Relaxed surfaces of Cu2ZnIn2S5 (C2221)

Miller indices refer to the conventional cell with roughly a = 27.6 Å, b = 5.5 Å, c = 5.5 Å. A slab's termination, or an adsorbate's site, needn't be the most stable one. Unless it was free, the lattice is the bulk crystal's, which may come from another functional.

A (011) slab (24 Cu, 24 In, 60 S and 12 Zn atoms), relaxed in r2SCAN:
120
Lattice="7.7691 0 0 0 27.6648 0 0 0 24.2734" pbc="T T F"
S 0.258 11.174 7.034
S 3.655 27.606 7.032
S 4.096 16.74 7.134
S 7.72 21.989 7.114
S 0.043 27.548 7.139
S 4.062 5.606 7.162
S 7.674 5.573 7.175
S 3.85 11.068 7.154
S 3.825 21.973 7.229
S 7.685 16.669 7.256
In 1.993 4.535 7.738
In 6.027 10.106 7.708
In 5.657 26.562 7.748
Cu 5.861 4.461 7.805
Cu 1.972 10.013 7.785
In 2.088 15.695 7.82
Zn 1.815 20.999 7.82
Zn 5.844 21.023 7.813
Cu 1.919 26.502 7.809
Cu 5.814 15.587 7.889
Cu 3.932 1.1 8.969
Cu 7.756 12.278 9.001
In 0.058 1.324 9.145
S 5.714 2.637 9.082
Zn 0.004 6.872 9.093
Zn 3.96 6.906 9.071
S 1.975 8.19 9.083
Cu 3.815 17.832 9.114
Cu 7.726 23.184 9.055
In 3.827 12.445 9.209
S 5.945 13.769 9.177
In 3.82 23.406 9.241
S 1.732 24.73 9.157
S 2.153 2.633 9.271
S 5.879 8.228 9.281
In 7.654 18.022 9.319
S 5.935 24.7 9.333
S 1.765 13.801 9.357
S 2.01 19.318 9.368
S 5.598 19.369 9.381
Cu 1.988 4.139 11.025
S 3.818 5.564 11.044
S 7.698 11.013 10.994
S 3.971 27.556 10.986
In 5.842 4.119 11.095
S 0.129 5.524 11.052
In 1.964 9.58 11.148
Cu 5.844 9.632 11.12
S 3.759 16.574 11.103
S 7.722 21.995 11.085
Cu 5.834 26.173 11.124
Cu 1.894 15.196 11.204
In 1.896 26.182 11.184
S 7.641 27.619 11.237
S 3.995 11.011 11.257
In 5.807 15.157 11.253
Zn 1.899 20.673 11.297
Zn 5.758 20.71 11.309
S 3.818 22.038 11.339
S 0.06 16.603 11.37
S 1.854 2.77 12.903
S 5.865 8.205 12.935
In 3.876 1.325 13.02
Zn 0.015 6.84 12.977
Zn 3.925 6.877 12.965
S 2.042 13.786 13.037
S 5.689 24.843 13.017
Cu 0.02 1.364 13.07
In 0.018 12.349 13.089
Cu 3.849 12.341 13.15
In 7.72 23.413 13.126
S 5.924 2.742 13.17
S 1.961 8.162 13.188
In 3.842 17.951 13.179
Cu 7.695 17.971 13.248
S 1.785 19.356 13.222
S 5.865 19.396 13.229
Cu 3.839 23.464 13.153
S 5.713 13.723 13.288
S 1.985 24.845 13.28
S 4.086 5.537 14.893
S 7.674 5.485 14.905
S 3.748 10.867 14.94
S 0.15 27.633 14.917
In 2.03 4.19 14.955
In 5.863 9.573 15.032
S 7.53 16.466 15.003
S 3.804 22.06 14.993
S 0.182 10.898 15.116
In 1.856 15.156 15.129
In 5.856 26.278 15.065
S 3.738 27.601 15.096
Cu 5.868 4 15.16
Cu 1.958 9.351 15.219
S 3.969 16.47 15.191
Zn 1.91 20.705 15.18
Zn 5.723 20.738 15.203
S 7.708 22.023 15.191
Cu 5.751 14.932 15.304
Cu 1.928 26.111 15.273
Cu 3.869 1.755 16.385
In 7.596 1.863 16.453
Zn 0.099 7.166 16.454
Zn 3.84 7.191 16.46
In 4.026 12.73 16.525
Cu 7.764 12.669 16.465
Cu 3.822 18.293 16.468
In 7.69 18.368 16.536
Cu 7.711 23.846 16.489
In 3.656 23.938 16.566
S 1.998 2.837 17.017
S 5.858 8.141 17.045
S 5.587 2.907 17.139
S 1.871 13.716 17.135
S 2.009 19.405 17.099
S 5.621 19.438 17.112
S 5.833 24.9 17.119
S 1.964 8.156 17.16
S 6.029 13.773 17.242
S 1.656 25.007 17.24

A (401) slab (12 Cu, 12 In, 30 S and 6 Zn atoms), relaxed in r2SCAN with the first 22 atoms held:
60
Lattice="5.4992 0 0 -2.7496 17.658 0 0 0 27.1541" pbc="T T F"
S 1.375 0.461 11.386
Cu 0 2.314 11.469
S 1.218 4.264 11.673
Cu 0 6.214 11.877
S 1.375 8.067 11.96
In 0 10.111 12.288
S 1.451 12.107 12.551
Zn 0 13.945 12.748
S 1.298 15.877 13.062
Cu 2.75 0.119 13.21
S 4.124 1.973 13.292
In 2.75 4.021 13.618
S 4.282 5.97 13.823
In 2.75 7.918 14.028
S -1.375 9.966 14.353
Cu 2.75 11.82 14.435
S -1.451 13.72 14.583
Zn 2.75 15.652 14.897
S -1.298 17.49 15.094
In 0 1.828 15.357
S 1.375 3.872 15.685
Cu 0 5.725 15.768
S 1.434 0.928 7.075
S 1.355 4.67 7.676
Cu 2.755 17.255 7.901
Cu 0.408 2.657 8.037
S 1.457 8.766 8.041
In 0.357 6.715 8.548
S 1.514 12.434 8.554
Zn 0.361 10.567 8.901
S 1.287 16.16 9.011
In 2.607 0.584 9.195
Cu 0.356 14.1 9.363
S 4.26 2.469 9.545
In 2.765 4.402 9.708
Cu 2.615 8.441 10
S 4 6.555 10.112
S -1.459 10.286 10.286
Zn 2.702 12.266 10.493
S -1.313 14.08 10.812
In 2.742 16.095 11.061
S 1.247 7.676 15.991
Cu -0.085 9.555 16.241
S 1.268 11.471 16.205
In 0.024 13.63 16.594
S 1.485 15.57 16.845
Zn -0.055 17.356 17.15
S 4.034 1.649 17.355
S 4.024 5.365 17.534
Cu 2.623 3.501 17.657
In 3.107 11.36 17.78
In 2.755 7.493 18.017
S -1.149 9.364 18.263
Cu -2.294 15.32 18.25
Zn 0.342 1.31 18.74
S -1.335 13.357 18.66
In 0.393 5.178 19.107
S -1.262 17.089 19.058
S 1.451 3.098 19.589
S 1.334 7.198 19.96

A (111) slab (12 Cu, 12 In, 30 S and 6 Zn atoms), relaxed in r2SCAN with the first 20 atoms held:
60
Lattice="7.7691 0 0 1.9463 13.9681 0 0 0 25.4049" pbc="T T F"
In 3.868 0.305 11.017
Cu 7.753 0.307 11.017
S 1.817 1.709 11.102
S 5.92 1.678 11.321
Zn 3.868 5.77 11.784
Zn 7.753 5.768 11.784
S 5.812 7.089 11.862
S 1.925 7.059 12.073
Cu 3.868 11.231 12.551
In 7.753 11.232 12.551
S 2.038 12.633 12.636
S 5.699 12.602 12.856
In 1.922 2.807 13.329
Cu 5.807 2.811 13.33
S 3.971 4.193 13.523
S 7.642 4.193 13.525
Cu 1.922 8.186 14.085
In 5.807 8.19 14.085
S 3.754 9.589 14.171
S 7.859 9.559 14.388
S 2.146 2.403 7.176
S 5.786 2.308 7.278
Cu 3.888 1.185 7.763
In 7.934 1.229 7.762
S 1.93 7.67 8.046
S 5.816 7.73 7.986
In 3.963 11.512 8.373
Zn 3.944 6.631 8.467
Zn 7.687 6.618 8.467
S 5.943 13.178 8.761
S 1.958 13.101 9.013
Cu 1.905 3.21 9.295
Cu 7.798 12.068 9.271
In 5.759 3.39 9.497
S 3.695 4.714 9.705
S 7.872 4.689 9.699
Cu 5.735 8.629 10.104
In 1.968 8.785 10.265
S 7.62 10.102 10.322
S 4.028 10.115 10.546
S 5.705 1.072 14.868
In 1.941 13.621 14.945
Cu 5.816 13.591 14.952
S 2.06 1.054 15.102
Zn 3.824 5.209 15.687
Zn 7.775 5.191 15.683
S 1.906 6.537 15.685
S 5.803 6.473 15.882
In 4.028 10.813 16.443
Cu 1.927 2.654 16.637
Cu 7.736 10.646 16.553
S 6.024 12.145 16.613
In 5.793 2.67 16.712
S 1.852 11.992 16.74
S 7.874 3.647 17.41
S 3.734 3.68 17.421
Cu 5.809 8.076 17.436
In 1.797 8.188 17.511
S 3.954 9.034 18.213
S 7.538 9.137 18.267
